Relaxed point defects in ZnAgGaTe3 (I-42d)

Each is one defect in a periodic cell, named by the atoms that it adds and removes. Nearby atoms may have rearranged, and its site needn't be the most stable one. Unless it was free, the lattice is the bulk crystal's, which may come from another functional.

Te in place of one Ga atom (Ag16Ga15Te49Zn16, charge +1), relaxed in r2SCAN:
96
Lattice="0 12.5377 0 12.5377 6.2688 0 3.1344 -3.1344 -18.2962" pbc="T T T"
Zn 6.269 0.003 -18.272
Zn 3.133 3.133 -18.273
Zn 9.406 3.136 -18.288
Zn 6.267 6.271 -18.291
Zn 12.579 6.258 -18.259
Zn 3.14 9.397 -18.291
Zn 9.405 9.403 -18.273
Zn 12.498 12.551 -18.258
Te 4.763 -1.658 -16.82
Te 7.779 1.657 -16.821
Te 4.768 4.618 -16.824
Te 11.037 4.618 -16.819
Te 7.77 7.918 -16.823
Te 14.066 7.915 -16.795
Te 11.016 10.885 -16.796
Te 14.042 14.19 -16.822
Ag 3.146 -0.017 -15.312
Ag 3.137 6.27 -15.335
Ag 9.4 6.266 -15.334
Ag 9.388 12.544 -15.315
Ga 6.272 3.135 -15.237
Ga 12.538 3.133 -15.234
Ga 6.268 9.4 -15.233
Ga 12.538 9.398 -15.235
Te 4.771 1.565 -13.734
Te 7.777 4.7 -13.731
Te 14.041 4.696 -13.719
Te 4.758 7.835 -13.729
Te 11.026 7.834 -13.738
Te 7.773 10.964 -13.723
Te 14.041 10.975 -13.738
Te 11.025 14.11 -13.732
Ga 6.282 0.01 -12.232
Ag 3.141 3.139 -12.158
Ga 6.269 6.266 -12.238
Ga 12.534 6.273 -12.237
Ga 12.522 12.529 -12.242
Ag 9.397 3.129 -12.133
Ag 3.141 9.403 -12.128
Ag 9.423 9.412 -12.137
Te 10.997 4.811 -10.658
Te 7.802 7.741 -10.665
Te 14.028 7.789 -10.662
Te 4.762 11.069 -10.654
Te 14.039 14.013 -10.662
Te 7.781 1.483 -10.634
Te 4.78 4.759 -10.65
Te 11.022 11.065 -10.632
Zn 6.336 9.451 -9.252
Zn 12.45 15.617 -9.258
Zn 3.178 0.086 -9.238
Zn 6.291 3.13 -9.164
Zn 3.079 6.197 -9.236
Zn 12.516 9.412 -9.171
Zn 9.389 12.536 -9.164
Zn 9.39 6.274 -9.149
Te 4.754 7.768 -7.884
Te 1.502 11.038 -7.902
Te 4.622 1.647 -7.683
Te 1.637 4.632 -7.684
Te 7.932 4.632 -7.68
Te 10.87 7.91 -7.685
Te 7.915 10.909 -7.685
Te 10.875 14.161 -7.688
Ag 6.279 6.239 -6.175
Ag 12.523 6.298 -6.184
Ag 12.455 12.465 -6.218
Ag 6.34 12.622 -6.225
Ga 3.131 3.14 -6.085
Ga 9.386 9.398 -6.083
Ga 9.42 15.682 -6.082
Te 3.144 9.417 -6.04
Te 1.572 1.627 -4.579
Te 4.699 4.636 -4.574
Te 10.986 4.647 -4.578
Te 7.826 7.887 -4.575
Te 10.937 10.884 -4.551
Te 7.871 14.188 -4.557
Te 1.35 7.685 -4.385
Te 4.932 11.115 -4.383
Ga 6.282 3.143 -3.053
Ga 12.529 9.384 -3.054
Ag 9.406 6.263 -2.976
Ga 6.361 9.393 -2.976
Ga 12.449 15.667 -2.984
Ag 3.164 6.209 -2.905
Ag 9.402 12.535 -2.948
Ag 3.108 12.589 -2.905
Te 7.753 4.654 -1.471
Te 4.791 7.903 -1.471
Te 11.052 7.878 -1.472
Te 1.476 10.896 -1.478
Te 1.463 4.616 -1.447
Te 7.805 10.915 -1.406
Te 4.803 14.187 -1.45
Te 11.001 14.157 -1.408

Zn in place of one Te atom (Ag16Ga16Te47Zn17, charge +2), relaxed in r2SCAN:
96
Lattice="0 12.5377 0 12.5377 6.2688 0 3.1344 -3.1344 -18.2962" pbc="T T T"
Zn 9.385 3.07 -18.258
Zn 12.532 6.259 -18.29
Zn 12.504 12.536 -18.278
Zn 15.656 15.65 -18.276
Te 7.827 7.846 -16.904
Te 4.797 -1.671 -16.795
Te 4.763 4.597 -16.81
Te 11.016 4.588 -16.824
Te 14.056 7.891 -16.805
Te 10.995 10.844 -16.784
Te 14.023 14.175 -16.799
Te 7.747 1.562 -16.739
Ag 3.161 -0.02 -15.309
Ag 9.396 6.227 -15.345
Ag 3.145 6.27 -15.337
Ga 6.405 9.358 -15.317
Ag 9.425 12.493 -15.283
Ga 6.253 3.127 -15.199
Ga 12.507 3.122 -15.226
Ga 12.571 9.397 -15.227
Te 11.006 7.84 -13.767
Te 4.82 7.886 -13.785
Te 4.808 1.51 -13.676
Te 7.776 4.695 -13.714
Te 14.014 4.695 -13.725
Zn 7.682 10.973 -13.711
Te 14.071 10.969 -13.714
Te 11 14.084 -13.67
Ga 6.249 6.277 -12.241
Ga 12.516 6.272 -12.214
Ag 3.172 9.412 -12.156
Ag 9.436 9.439 -12.167
Ga 12.57 12.545 -12.199
Ag 3.149 3.12 -12.107
Ag 9.4 3.156 -12.088
Ga 6.392 12.589 -12.132
Te 7.742 7.847 -10.71
Te 4.786 11.08 -10.658
Te 10.99 11.097 -10.654
Te 4.757 4.803 -10.635
Te 11.025 4.803 -10.62
Te 14.034 7.754 -10.639
Te 14.07 14.045 -10.638
Te 7.799 1.563 -10.543
Zn 3.125 0.021 -9.152
Zn 9.387 6.335 -9.202
Zn 12.508 9.401 -9.167
Zn 12.548 15.682 -9.153
Zn 6.229 3.196 -9.099
Zn 3.113 6.275 -9.138
Zn 6.237 9.439 -9.14
Zn 9.387 12.57 -9.103
Te 4.613 1.63 -7.674
Te 1.627 4.631 -7.694
Te 7.918 4.701 -7.696
Te 4.621 7.896 -7.675
Te 10.885 7.895 -7.684
Te 1.671 10.908 -7.682
Te 7.914 10.913 -7.667
Te 10.913 14.179 -7.673
Ag 6.262 6.285 -6.159
Ag 12.543 6.259 -6.198
Ag 6.247 12.526 -6.164
Ag 12.541 12.532 -6.173
Ga 3.114 3.129 -6.08
Ga 9.401 3.161 -6.114
Ga 3.137 9.399 -6.065
Ga 9.406 9.407 -6.085
Te 1.562 1.611 -4.575
Te 4.697 4.633 -4.587
Te 10.969 4.651 -4.587
Te 1.557 7.893 -4.562
Te 7.859 7.886 -4.567
Te 10.978 10.903 -4.575
Te 7.841 14.18 -4.607
Te 4.708 10.887 -4.547
Ga 6.267 3.123 -3.076
Ga 12.543 9.394 -3.06
Ga 12.511 15.667 -3.058
Ag 3.132 6.255 -2.988
Ag 9.419 6.263 -2.954
Ga 6.283 9.369 -3.045
Ag 3.13 12.523 -2.966
Ag 9.407 12.55 -3.005
Te 1.48 4.645 -1.47
Te 7.749 4.635 -1.475
Te 4.791 7.845 -1.462
Te 11.063 7.893 -1.455
Te 1.47 10.898 -1.463
Te 7.785 10.904 -1.494
Te 4.784 14.161 -1.482
Te 11.023 14.162 -1.456
Zn 6.278 12.517 -0.051
Zn 3.109 3.112 -0.018
Zn 3.113 9.35 -0.037
Zn 12.518 12.53 0.002

Ga in place of one Zn atom (Ag16Ga17Te48Zn15, charge +1), relaxed in r2SCAN:
96
Lattice="0 12.5377 0 12.5377 6.2688 0 3.1344 -3.1344 -18.2962" pbc="T T T"
Zn 6.293 6.247 -18.26
Zn 12.513 6.285 -18.258
Te 4.754 -1.655 -16.811
Te 7.768 1.64 -16.815
Te 4.762 4.61 -16.824
Te 11.017 4.614 -16.823
Te 7.791 7.917 -16.826
Te 14.046 7.923 -16.824
Te 11.038 10.89 -16.817
Te 14.053 14.186 -16.815
Ag 3.114 0.005 -15.313
Ag 3.151 6.256 -15.318
Ag 9.402 6.267 -15.309
Ag 9.406 12.536 -15.319
Ga 6.271 3.131 -15.223
Ga 12.526 3.178 -15.21
Ga 6.288 9.351 -15.209
Ga 12.536 9.404 -15.222
Te 4.762 1.559 -13.727
Te 7.776 4.693 -13.715
Te 14.05 4.702 -13.701
Te 4.755 7.826 -13.708
Te 11.029 7.84 -13.721
Te 7.766 10.966 -13.732
Te 14.047 10.972 -13.724
Te 11.045 14.105 -13.733
Ga 6.274 6.257 -12.197
Ga 12.531 6.276 -12.2
Ga 6.267 12.533 -12.206
Ga 12.542 12.536 -12.206
Ag 3.14 3.134 -12.122
Ag 9.416 3.129 -12.114
Ag 3.14 9.4 -12.094
Ag 9.401 9.408 -12.114
Te 7.78 1.48 -10.631
Te 4.758 4.781 -10.62
Te 11.029 4.787 -10.618
Te 7.775 7.754 -10.625
Te 14.045 7.761 -10.626
Te 4.765 11.056 -10.615
Te 11.029 11.057 -10.624
Te 14.042 14.018 -10.618
Zn 3.127 0.004 -9.152
Zn 6.275 3.132 -9.158
Zn 9.396 6.27 -9.151
Zn 12.542 9.41 -9.151
Zn 3.131 6.268 -9.143
Zn 6.275 9.404 -9.144
Zn 9.397 12.536 -9.147
Zn 12.538 15.672 -9.148
Te 4.624 1.625 -7.686
Te 1.645 4.648 -7.667
Te 7.911 4.643 -7.682
Te 4.622 7.896 -7.672
Te 10.887 7.901 -7.684
Te 1.651 10.911 -7.68
Te 7.916 10.913 -7.669
Te 10.891 14.158 -7.674
Ag 6.27 6.268 -6.176
Ag 12.536 6.271 -6.2
Ag 6.258 12.532 -6.177
Ag 12.533 12.538 -6.159
Ga 3.147 3.136 -6.107
Ga 9.393 3.13 -6.109
Ga 3.135 9.407 -6.096
Ga 9.404 9.4 -6.096
Te 1.581 1.619 -4.597
Te 4.702 4.637 -4.578
Te 10.959 4.651 -4.601
Te 1.572 7.908 -4.564
Te 7.847 7.893 -4.571
Te 4.694 10.906 -4.567
Te 10.966 10.896 -4.562
Te 7.838 14.162 -4.583
Ga 6.272 3.128 -3.077
Ga 6.269 9.394 -3.072
Ga 12.579 9.406 -3.097
Ga 12.494 15.663 -3.098
Ag 9.397 6.247 -2.974
Ag 3.14 6.261 -2.976
Ag 9.396 12.536 -2.977
Ag 3.147 12.555 -2.976
Te 1.485 4.637 -1.478
Te 7.738 4.645 -1.473
Te 4.778 7.896 -1.48
Te 11.053 7.89 -1.483
Te 1.486 10.911 -1.484
Te 7.757 10.899 -1.48
Te 4.798 14.158 -1.472
Te 11.054 14.159 -1.479
Ga 0.001 -0.001 -0.004
Zn 3.159 3.149 -0.037
Zn 0.003 6.264 -0.002
Zn 6.246 6.263 0.002
Zn 6.292 12.535 0.001
Zn 9.381 15.652 -0.041
